Relaxed structures from a DFT study of these cases:
- an O vacancy near the interface of monoclinic HfO2(001) on amorphous SiO2
- an O vacancy with added 2 H near the interface of monoclinic HfO2(001) on amorphous SiO2

They can include metastable forms and reference structures, such as a clean host or a free molecule. Learned potentials proposed many of the starting structures, and made any amorphous part.

A periodic cell (H2Hf50O177Si39, charge +2), relaxed in r2SCAN:
268
Lattice="11.4649 0 0 0.1224 11.5557 0 0 0 26.6217" pbc="T T T"
O 0.577 4.041 0.036
O 3.373 11.323 0.033
O 10.473 1.813 0.063
H 2.478 2.128 0.142
O 2.859 8.651 0.103
O 7.923 8.821 0.115
O 6.281 4.31 0.184
O 1.155 6.748 0.187
O 9.731 5.307 0.506
O 0.571 9.339 0.501
O 7.342 0.323 0.616
Hf 5.588 11.38 0.747
O 5.438 6.986 0.79
Hf 3.513 6.798 0.985
Hf 9.99 9.024 0.972
Hf 7.967 4.55 1.241
Hf 0.647 2.228 1.25
Hf 9.063 0.753 1.358
Hf 4.865 3.253 1.552
Hf 0.175 5.603 1.585
Hf 2.386 10.097 1.553
O 1.228 0.381 1.748
O 3.633 4.855 1.691
Hf 6.831 7.974 1.681
O 8.342 2.719 1.757
O 5.892 9.717 1.898
O 10.653 7.359 1.992
O 5.523 1.469 2.436
O 7.794 6.154 2.449
O 10.13 10.697 2.368
O 0.907 3.771 2.534
O 3.298 8.384 2.568
O 10.772 1.755 2.714
O 6.352 4.025 2.748
O 8.626 8.66 2.72
O 3.923 10.998 2.677
O 1.754 6.268 2.785
O 3.478 2.793 3.073
O 10.315 5.11 3.187
O 8.15 0.561 3.261
O 1.254 9.761 3.259
O 5.912 7.577 3.501
Hf 0.212 0.017 3.664
Hf 7.174 2.275 3.724
Hf 2.619 4.605 3.704
Hf 9.526 6.988 3.728
Hf 4.861 9.356 3.751
Hf 3.988 1.04 4.043
Hf 8.681 10.298 4.108
Hf 10.867 3.374 4.18
Hf 6.339 5.7 4.206
Hf 1.8 7.945 4.151
O 1.954 0.768 4.391
O 4.345 5.331 4.442
O 8.876 3.042 4.497
O 6.67 10.033 4.453
O 11.264 7.545 4.557
O 5.888 1.322 5.049
O 10.568 10.569 5.027
O 1.33 3.648 5.082
O 8.245 5.943 5.108
O 3.678 8.255 5.153
O 11.175 1.484 5.316
O 4.382 10.747 5.31
O 6.622 3.788 5.357
O 2.093 6.084 5.391
O 8.984 8.4 5.366
O 3.606 2.102 5.837
O 10.514 4.402 5.945
O 1.385 8.986 5.903
O 8.296 11.309 5.913
O 5.97 6.586 6.041
Hf 1.61 1.738 6.295
Hf 6.299 10.961 6.312
Hf 8.493 4.061 6.369
Hf 3.938 6.354 6.394
Hf 10.874 8.62 6.362
Hf 9.921 0.423 6.726
Hf 5.335 2.755 6.733
Hf 0.794 5.072 6.811
Hf 7.724 7.353 6.81
Hf 3.128 9.657 6.762
O 2.178 11.461 7.035
O 8.99 2.244 7.123
O 4.394 4.54 7.138
O 6.734 9.123 7.09
O 11.347 6.866 7.235
O 10.902 10.275 7.63
O 6.224 1.044 7.655
O 1.669 3.347 7.696
O 8.594 5.648 7.765
O 4.021 7.947 7.759
O 0.117 1.286 7.939
O 4.797 10.514 7.918
O 7.027 3.623 7.986
O 2.462 5.91 8.032
O 9.368 8.19 8.027
O 8.842 0.081 8.51
O 4.274 2.419 8.514
O 2.022 9.299 8.495
O 11.175 4.708 8.613
O 6.686 7.032 8.674
Hf 7.927 1.873 8.921
Hf 1.106 11.117 8.892
Hf 3.339 4.208 8.993
Hf 5.682 8.804 8.958
Hf 10.244 6.515 9.093
Hf 4.713 0.595 9.301
Hf 0.174 2.893 9.389
Hf 9.395 9.828 9.376
Hf 7.114 5.207 9.462
Hf 2.508 7.555 9.479
O 2.72 0.248 9.67
O 7.405 9.535 9.722
O 9.652 2.436 9.864
O 5.109 4.88 9.864
O 0.546 7.091 9.926
O 11.279 10.135 10.197
O 6.606 0.843 10.252
O 2.043 3.178 10.3
O 8.99 5.371 10.395
O 4.453 7.734 10.388
O 0.477 0.996 10.547
O 7.35 3.291 10.54
O 5.148 10.234 10.511
O 2.849 5.606 10.64
O 9.707 7.921 10.722
O 4.33 1.623 11.067
O 2.129 8.834 11.107
O 8.984 10.955 11.133
O 11.27 3.861 11.262
O 6.733 6.108 11.512
Hf 2.326 1.213 11.55
Hf 9.231 3.618 11.613
Hf 7.073 10.463 11.616
Hf 4.722 5.909 11.653
Hf 0.126 8.24 11.728
Hf 6.144 2.193 11.812
Hf 10.77 11.537 11.847
Hf 3.876 9.464 11.915
Hf 1.567 4.593 12.057
O 3.038 11.138 12.346
Hf 8.418 7.027 12.415
O 7.534 8.758 12.371
O 5.023 3.856 12.495
O 1.478 6.868 12.578
O 11.01 9.826 12.703
O 9.654 1.657 12.795
O 7.229 0.663 12.879
O 2.559 2.891 12.861
O 4.024 7.697 13
O 7.623 3.066 13.059
O 9.363 4.937 13.101
O 5.466 10.509 13.088
O 0.72 0.656 13.151
O 10.491 7.069 13.184
O 3.298 5.386 13.284
O 4.792 1.594 13.614
Si 4.016 3.107 13.569
Si 2.729 6.881 13.607
Si 8.267 1.697 13.662
O 0.481 4.776 13.669
Si 10.595 5.581 13.964
Si 5.043 0.042 14.259
O 1.611 9.823 14.268
O 8.065 6.928 14.376
Si 0.853 11.295 14.481
O 10.797 11.036 15.037
O 3.93 3.544 15.075
O 2.305 7.403 15.077
O 3.934 11.031 15.094
O 8.225 1.659 15.281
O 6.161 0.23 15.392
Si 1.606 8.797 15.544
O 8.949 9.129 15.521
O 10.411 5.393 15.561
O 1.539 0.411 15.734
Si 8.222 7.683 15.783
O 11.515 8.645 15.937
Si 10.342 9.785 15.985
Si 6.913 1.365 16.249
Si 2.915 11.114 16.334
O 6.026 2.722 16.44
O 6.766 7.862 16.438
Si 4.639 3.575 16.518
O 2.441 9.59 16.697
O 4.825 5.14 16.856
O 9.048 6.934 16.99
Si 10.259 5.874 17.101
O 3.557 2.946 17.526
O 10.214 10.342 17.479
O 3.441 0.3 17.602
O 0.167 6.577 17.594
O 7.22 0.756 17.712
O 4.58 7.688 17.709
Si 6.091 8.295 17.826
O 6.311 9.883 17.931
Si 4.206 6.128 17.988
O 2.623 5.953 18.141
O 9.996 4.718 18.253
Si 3.108 1.679 18.401
O 1.531 1.7 18.717
Si 7.046 11.072 18.744
Si 1.213 6.356 18.798
Si 10.073 10.575 19.056
O 6.681 7.65 19.216
O 10.765 0.353 19.449
O 4.938 5.67 19.36
O 8.484 10.675 19.394
O 4.009 1.737 19.73
Si 10.701 4.377 19.707
O 1.377 7.701 19.665
Si 0.392 1.464 19.847
O 0.64 5.185 19.758
O 10.763 9.351 19.871
O 5.986 11.407 19.916
O 11.012 2.824 19.974
Si 6.159 6.407 20.105
O 7.371 5.385 20.372
Si 0.733 8.913 20.484
O 1.814 10.131 20.459
Si 4.831 0.778 20.727
O 9.79 4.812 20.988
O 1.181 1.014 21.219
O 5.813 1.67 21.647
Si 8.323 4.963 21.604
O 5.555 6.799 21.581
Si 2.192 11.245 21.583
O 3.798 11.533 21.576
O 0.511 8.505 22.05
O 5.196 4.157 22.072
O 7.728 3.569 22.26
Si 6.227 2.97 22.473
Si 5.053 5.673 22.622
O 8.284 6.155 22.749
O 1.708 10.624 23.033
O 3.56 5.862 23.142
Si 0.717 9.363 23.396
O 6.001 2.5 24.038
O 6.002 5.741 23.964
Si 7.377 6.572 24.03
O 10.753 9.861 23.966
O 9.919 0.732 24.312
O 1.687 4.701 24.334
O 7.028 8.117 24.311
O 11.252 2.944 24.399
O 3.478 1.425 24.547
O 8.194 10.361 24.485
Si 3.177 5.223 24.577
O 1.309 8.427 24.586
O 10.701 5.463 24.738
Si 9.71 10.762 24.776
Si 4.698 2.45 24.968
O 4.062 3.921 25.042
Si 0.331 4.323 25.044
Si 11.003 1.555 25.129
Si 7.204 9.385 25.319
O 0.984 0.805 25.432
O 8.149 6.019 25.374
Si 9.721 6.235 25.744
O 3.432 6.261 25.732
Si 2.566 0.927 25.782
O 5.885 10.18 25.784
H 5.996 4.809 26.023
O 10.152 7.742 25.974
Si 1.36 8.238 26.175
O 9.881 10.774 26.408
O 5 1.951 26.515

A periodic cell (H2Hf50O177Si39), relaxed in r2SCAN:
268
Lattice="11.4649 0 0 0.1224 11.5557 0 0 0 26.6217" pbc="T T T"
O 0.549 4.12 0.019
O 2.93 8.624 0.048
O 10.489 1.858 0.084
O 7.964 8.899 0.127
O 6.088 4.339 0.198
O 1.231 6.747 0.188
O 3.575 11.405 0.241
O 0.623 9.293 0.516
O 7.455 0.382 0.569
O 9.674 5.304 0.565
O 5.471 7.054 0.736
Hf 5.663 11.456 0.688
H 2.811 2.571 0.922
Hf 3.549 6.789 0.955
Hf 10.034 9.042 0.993
Hf 0.856 2.203 1.153
Hf 7.817 4.565 1.203
Hf 9.143 0.822 1.356
Hf 4.649 3.175 1.496
Hf 2.454 10.117 1.519
Hf 0.188 5.587 1.575
Hf 6.834 8.043 1.667
O 1.243 0.327 1.777
O 8.315 2.767 1.755
O 3.66 4.934 1.823
O 5.873 9.773 1.892
O 10.662 7.361 1.996
O 5.476 1.451 2.405
O 7.782 6.174 2.432
O 10.141 10.719 2.387
O 0.963 3.789 2.522
O 3.318 8.37 2.554
O 10.85 1.769 2.7
O 6.311 4.048 2.737
O 8.638 8.681 2.725
O 1.706 6.304 2.815
O 3.855 10.957 2.845
O 10.366 5.13 3.225
O 8.155 0.597 3.259
O 3.597 2.879 3.311
O 1.265 9.756 3.261
O 5.919 7.593 3.48
Hf 0.234 0.025 3.636
Hf 7.152 2.319 3.671
Hf 2.618 4.651 3.725
Hf 9.531 6.985 3.706
Hf 4.855 9.364 3.759
Hf 3.992 1.038 4.075
Hf 10.892 3.357 4.12
Hf 1.791 7.97 4.117
Hf 8.686 10.335 4.082
Hf 6.329 5.704 4.16
O 1.951 0.805 4.419
O 8.874 3.06 4.47
O 4.343 5.41 4.484
O 6.676 10.048 4.456
O 11.253 7.573 4.561
O 5.898 1.334 5.048
O 10.567 10.567 5.032
O 1.325 3.639 5.104
O 8.236 5.942 5.092
O 3.665 8.264 5.156
O 11.159 1.483 5.324
O 6.612 3.797 5.348
O 2.08 6.082 5.412
O 8.973 8.399 5.373
O 4.404 10.737 5.375
O 3.612 2.027 5.944
O 10.515 4.388 5.946
O 1.382 8.984 5.921
O 8.302 11.316 5.915
O 5.977 6.605 6.042
Hf 1.6 1.743 6.293
Hf 8.504 4.064 6.322
Hf 10.869 8.63 6.343
Hf 6.309 10.967 6.308
Hf 3.945 6.364 6.379
Hf 9.925 0.426 6.7
Hf 5.341 2.759 6.718
Hf 0.783 5.068 6.787
Hf 7.723 7.355 6.78
Hf 3.124 9.66 6.753
O 2.148 11.448 7.045
O 8.979 2.243 7.114
O 4.38 4.538 7.135
O 6.739 9.132 7.104
O 11.329 6.862 7.229
O 10.896 10.286 7.638
O 6.228 1.054 7.661
O 1.669 3.358 7.716
O 8.592 5.658 7.75
O 4.021 7.961 7.767
O 0.112 1.298 7.948
O 4.8 10.522 7.945
O 7.029 3.634 7.976
O 2.459 5.924 8.041
O 9.367 8.199 8.037
O 8.835 0.084 8.511
O 2.02 9.303 8.514
O 4.309 2.444 8.556
O 11.168 4.71 8.62
O 6.683 7.037 8.677
Hf 7.923 1.877 8.894
Hf 5.681 8.809 8.948
Hf 1.099 11.117 8.882
Hf 3.333 4.213 8.978
Hf 10.24 6.517 9.07
Hf 4.715 0.601 9.29
Hf 0.176 2.898 9.376
Hf 7.114 5.208 9.422
Hf 9.389 9.84 9.356
Hf 2.503 7.556 9.459
O 2.716 0.258 9.672
O 7.405 9.531 9.734
O 9.65 2.439 9.859
O 5.107 4.903 9.853
O 0.537 7.103 9.92
O 6.605 0.838 10.25
O 11.268 10.127 10.201
O 2.04 3.174 10.313
O 8.976 5.367 10.38
O 4.441 7.734 10.394
O 7.338 3.291 10.525
O 5.147 10.229 10.52
O 0.471 0.993 10.552
O 2.838 5.6 10.639
O 9.698 7.904 10.742
O 4.329 1.603 11.087
O 2.116 8.835 11.116
O 8.978 10.956 11.137
O 11.264 3.868 11.261
Hf 2.324 1.209 11.542
O 6.729 6.118 11.519
Hf 9.222 3.623 11.581
Hf 4.722 5.919 11.628
Hf 7.068 10.457 11.61
Hf 0.117 8.24 11.72
Hf 6.143 2.191 11.792
Hf 10.764 11.531 11.835
Hf 3.861 9.464 11.905
Hf 1.564 4.588 12.044
Hf 8.412 7.027 12.398
O 7.537 8.763 12.391
O 3.025 11.138 12.36
O 5.019 3.851 12.472
O 1.466 6.865 12.571
O 11.009 9.827 12.71
O 9.65 1.654 12.789
O 7.219 0.664 12.876
O 2.554 2.888 12.869
O 7.619 3.068 13.046
O 4.011 7.714 13.011
O 9.357 4.94 13.075
O 5.457 10.505 13.091
O 0.7 0.65 13.161
O 10.484 7.071 13.209
O 3.297 5.391 13.268
O 4.788 1.597 13.628
Si 8.262 1.699 13.643
Si 4.019 3.11 13.55
Si 2.72 6.88 13.592
O 0.48 4.776 13.67
Si 10.584 5.569 13.95
Si 5.032 0.04 14.25
O 1.597 9.806 14.272
O 8.037 6.902 14.372
Si 0.831 11.275 14.476
O 3.964 3.585 15.049
O 2.292 7.383 15.073
O 3.926 11.035 15.098
O 10.782 11.014 15.053
O 8.219 1.658 15.265
O 6.155 0.214 15.386
O 10.355 5.329 15.541
Si 1.596 8.776 15.54
O 8.937 9.102 15.497
O 1.516 0.387 15.735
Si 8.21 7.658 15.77
O 11.508 8.624 15.948
Si 10.325 9.754 15.98
Si 6.913 1.351 16.231
Si 2.898 11.096 16.329
O 6.021 2.702 16.444
Si 4.641 3.565 16.502
O 6.766 7.843 16.458
O 2.439 9.568 16.691
O 4.845 5.116 16.889
O 9.056 6.923 16.975
Si 10.237 5.829 17.075
O 3.524 2.924 17.463
O 0.182 6.483 17.525
O 10.163 10.284 17.479
O 3.405 0.281 17.607
O 7.239 0.735 17.686
O 4.572 7.664 17.717
Si 6.08 8.28 17.838
O 6.289 9.872 17.931
Si 4.209 6.103 18.011
O 2.628 5.901 18.152
O 9.948 4.706 18.255
Si 3.064 1.68 18.366
O 1.48 1.723 18.649
Si 7.028 11.07 18.729
Si 1.196 6.303 18.764
Si 10.039 10.546 19.052
O 6.661 7.651 19.237
O 10.733 0.336 19.39
O 4.936 5.665 19.387
O 8.453 10.659 19.399
O 1.325 7.675 19.582
O 3.956 1.767 19.697
Si 10.655 4.362 19.71
O 0.605 5.156 19.74
Si 0.355 1.454 19.791
O 10.96 2.802 19.945
O 10.721 9.331 19.883
O 5.961 11.453 19.872
Si 6.142 6.418 20.148
O 1.781 10.096 20.34
O 7.363 5.414 20.42
Si 0.709 8.872 20.448
Si 4.788 0.803 20.689
O 9.761 4.795 20.998
O 1.169 0.988 21.131
Si 2.159 11.201 21.477
O 3.764 11.496 21.474
O 5.747 1.709 21.608
O 5.515 6.833 21.602
Si 8.301 4.944 21.652
O 0.544 8.42 22.002
O 5.226 4.209 22.083
O 7.71 3.533 22.258
Si 6.19 2.969 22.494
Si 5.034 5.707 22.663
O 8.268 6.113 22.813
O 1.65 10.557 22.881
O 3.532 5.834 23.163
Si 0.744 9.277 23.368
O 10.772 9.73 23.943
O 5.953 2.475 24.024
O 5.963 5.831 24.004
Si 7.372 6.603 24.085
O 10.301 0.652 24.32
O 1.56 4.862 24.288
O 7.152 8.18 24.297
O 11.169 3.021 24.383
O 3.641 1.03 24.509
O 1.339 8.331 24.548
O 8.329 10.449 24.501
Si 3.114 5.095 24.553
O 3.815 3.654 24.834
O 10.585 5.495 24.754
Si 9.879 10.756 24.796
Si 4.612 2.249 24.925
Si 0.255 4.388 25.04
Si 11.175 1.65 25.21
Si 7.311 9.468 25.305
Si 2.594 0.001 25.358
O 8.072 6.036 25.464
O 5.971 10.246 25.715
O 1.242 1.371 25.767
O 3.538 5.99 25.788
Si 9.659 6.238 25.823
O 10.128 7.736 26.019
H 5.778 4.893 26.086
Si 1.417 8.234 26.156
O 10.008 10.77 26.422
O 5.076 1.937 26.469

A periodic cell (H2Hf50O177Si39), relaxed in r2SCAN:
268
Lattice="11.4649 0 0 0.1224 11.5557 0 0 0 26.6217" pbc="T T T"
O 7.837 8.876 0.049
O 3.811 11.013 0.038
O 10.257 1.925 0.13
O 1.177 6.729 0.146
O 6.144 4.226 0.313
O 9.635 5.34 0.495
O 0.604 9.331 0.508
O 5.374 7.141 0.579
O 7.372 0.213 0.652
Hf 3.494 6.706 0.795
H 2.817 2.635 0.878
Hf 0.84 2.159 1.018
Hf 9.984 9.056 0.993
Hf 5.489 0.01 1.089
Hf 7.784 4.488 1.228
Hf 9.077 0.799 1.394
Hf 4.735 3.296 1.449
Hf 2.457 10.079 1.466
Hf 0.131 5.549 1.55
Hf 6.784 7.948 1.608
O 1.319 0.317 1.714
O 8.249 2.678 1.85
O 3.711 5.001 1.877
O 5.905 9.713 1.9
O 10.635 7.367 1.967
O 7.732 6.179 2.405
O 10.137 10.709 2.387
O 5.507 1.515 2.457
O 0.938 3.784 2.485
O 3.298 8.401 2.493
O 10.866 1.729 2.672
O 8.597 8.68 2.678
O 3.968 11.046 2.702
O 6.322 4.045 2.847
O 1.667 6.301 2.78
O 10.308 5.108 3.183
O 1.295 9.766 3.223
O 8.12 0.559 3.309
O 3.609 2.907 3.313
O 5.851 7.557 3.431
Hf 0.238 0.023 3.601
Hf 7.182 2.333 3.742
Hf 2.604 4.653 3.699
Hf 9.503 6.979 3.667
Hf 4.844 9.342 3.724
Hf 3.963 1.093 4.093
Hf 10.911 3.339 4.083
Hf 1.776 7.956 4.077
Hf 8.673 10.3 4.089
Hf 6.307 5.704 4.173
O 1.953 0.792 4.403
O 8.902 3.046 4.497
O 4.327 5.383 4.519
O 11.229 7.578 4.525
O 6.652 10.016 4.458
O 10.565 10.57 5.011
O 5.873 1.326 5.073
O 1.321 3.628 5.083
O 8.222 5.945 5.083
O 3.647 8.249 5.119
O 11.158 1.479 5.306
O 8.957 8.399 5.348
O 4.366 10.726 5.323
O 6.635 3.784 5.399
O 2.058 6.085 5.392
O 10.523 4.403 5.914
O 1.368 8.98 5.885
O 8.286 11.29 5.925
O 3.597 2.035 5.957
O 5.96 6.624 6.041
Hf 1.579 1.746 6.29
Hf 8.523 4.069 6.335
Hf 10.861 8.629 6.318
Hf 6.279 10.967 6.292
Hf 3.927 6.358 6.37
Hf 9.912 0.423 6.686
Hf 5.339 2.761 6.739
Hf 3.104 9.657 6.722
Hf 0.773 5.071 6.769
Hf 7.711 7.358 6.772
O 2.13 11.445 7.025
O 8.98 2.245 7.121
O 6.725 9.133 7.098
O 4.386 4.546 7.153
O 11.321 6.867 7.214
O 10.887 10.285 7.619
O 6.223 1.05 7.669
O 1.657 3.362 7.705
O 8.585 5.666 7.748
O 4.007 7.971 7.749
O 0.102 1.301 7.935
O 4.782 10.53 7.916
O 7.032 3.632 8
O 2.45 5.926 8.032
O 9.356 8.204 8.02
O 8.839 0.09 8.509
O 2.002 9.301 8.489
O 4.301 2.448 8.561
O 11.148 4.711 8.603
O 6.672 7.039 8.674
Hf 7.92 1.877 8.903
Hf 5.67 8.813 8.931
Hf 1.09 11.117 8.865
Hf 3.326 4.22 8.977
Hf 10.23 6.523 9.058
Hf 4.71 0.601 9.285
Hf 9.38 9.84 9.344
Hf 0.163 2.904 9.367
Hf 7.102 5.212 9.43
Hf 2.494 7.563 9.443
O 2.707 0.262 9.654
O 7.393 9.543 9.721
O 9.642 2.443 9.867
O 5.097 4.899 9.867
O 0.53 7.105 9.907
O 11.259 10.131 10.188
O 6.597 0.844 10.256
O 2.025 3.18 10.3
O 8.966 5.378 10.383
O 4.431 7.739 10.383
O 0.461 0.996 10.537
O 7.334 3.297 10.54
O 5.136 10.238 10.503
O 2.829 5.607 10.637
O 9.687 7.918 10.722
O 4.32 1.612 11.079
O 2.109 8.844 11.096
O 8.97 10.961 11.131
O 11.254 3.88 11.253
Hf 2.313 1.214 11.525
O 6.715 6.123 11.522
Hf 9.213 3.631 11.588
Hf 4.708 5.925 11.634
Hf 7.059 10.469 11.598
Hf 0.109 8.253 11.699
Hf 6.131 2.2 11.799
Hf 10.755 11.54 11.825
Hf 3.853 9.47 11.891
Hf 1.554 4.595 12.034
O 3.015 11.142 12.343
Hf 8.402 7.038 12.387
O 7.525 8.771 12.374
O 5.005 3.859 12.498
O 1.456 6.884 12.568
O 11.012 9.838 12.698
O 9.64 1.659 12.792
O 2.538 2.893 12.848
O 7.21 0.668 12.878
O 4 7.721 13.002
O 0.699 0.674 13.144
O 7.61 3.074 13.057
O 9.346 4.952 13.081
O 5.446 10.509 13.085
O 10.473 7.086 13.181
O 3.281 5.402 13.281
O 4.778 1.598 13.616
Si 8.252 1.703 13.649
Si 3.994 3.102 13.553
Si 2.706 6.896 13.593
O 0.47 4.788 13.657
Si 10.581 5.593 13.935
Si 5.023 0.045 14.245
O 1.594 9.846 14.27
O 8.029 6.933 14.363
Si 0.83 11.313 14.468
O 10.774 11.053 15.026
O 3.873 3.514 15.069
O 2.28 7.422 15.068
O 3.913 11.053 15.096
O 8.206 1.66 15.273
O 6.14 0.227 15.387
O 10.383 5.394 15.532
Si 1.588 8.817 15.538
O 8.929 9.133 15.493
O 1.509 0.429 15.731
Si 8.196 7.69 15.762
O 11.497 8.671 15.939
Si 10.314 9.799 15.963
Si 6.889 1.371 16.231
Si 2.891 11.138 16.33
O 6.005 2.735 16.411
Si 4.615 3.583 16.49
O 6.755 7.883 16.452
O 2.421 9.612 16.696
O 4.791 5.16 16.782
O 9.026 6.942 16.968
Si 10.233 5.878 17.064
O 3.565 2.974 17.544
O 10.152 10.361 17.452
O 3.416 0.328 17.6
O 0.137 6.586 17.558
O 7.182 0.771 17.703
O 4.551 7.697 17.678
Si 6.061 8.302 17.835
Si 4.177 6.134 17.932
O 6.279 9.891 17.951
O 2.593 5.969 18.082
O 9.977 4.712 18.204
Si 3.098 1.705 18.41
O 1.515 1.74 18.7
Si 7.011 11.095 18.746
Si 1.188 6.362 18.756
Si 10.04 10.593 19.031
O 6.602 7.649 19.238
O 4.902 5.635 19.287
O 10.75 0.365 19.402
O 8.456 10.705 19.389
O 1.343 7.706 19.623
O 3.986 1.758 19.748
Si 10.675 4.389 19.666
O 0.626 5.179 19.704
Si 0.366 1.483 19.819
O 10.725 9.357 19.828
O 10.972 2.834 19.941
O 5.959 11.443 19.918
Si 6.076 6.38 20.102
O 7.31 5.383 20.348
O 1.765 10.137 20.415
Si 0.692 8.914 20.45
Si 4.799 0.794 20.756
O 9.757 4.862 20.914
O 1.15 1.024 21.182
O 5.395 6.751 21.544
O 3.748 11.511 21.541
Si 8.291 4.947 21.558
Si 2.137 11.243 21.554
O 5.768 1.643 21.721
O 0.464 8.495 22.005
O 5.291 4.138 22.073
O 7.786 3.506 22.161
Si 6.293 2.942 22.516
Si 5.001 5.622 22.645
O 8.226 6.123 22.7
O 1.629 10.616 22.981
O 3.5 5.619 23.176
Si 0.644 9.353 23.363
O 5.936 5.845 23.949
O 10.684 9.848 23.912
Si 7.35 6.59 23.991
O 6.196 2.544 24.093
O 1.534 4.508 24.208
O 7.101 8.18 24.162
O 10.035 0.754 24.328
H 3.612 9.815 24.289
O 4.354 0.645 24.38
O 10.762 3.165 24.441
Si 3.088 4.755 24.499
O 1.232 8.42 24.548
O 8.22 10.469 24.486
O 3.785 3.286 24.635
O 10.731 5.692 24.737
Si 9.76 10.822 24.793
Si 4.854 2.11 24.917
Si 0.176 4.39 25.013
Si 4.34 10.758 25.114
Si 10.896 1.768 25.226
Si 7.263 9.402 25.218
O 8.119 6.096 25.329
O 5.845 10.177 25.507
O 0.949 1.494 25.701
O 3.426 5.603 25.806
Si 9.667 6.298 25.773
O 10.096 7.816 26.006
Si 1.306 8.217 26.143
O 9.926 10.776 26.413
O 5.073 1.848 26.518
O 0.492 4.135 26.616
O 2.856 8.573 26.573
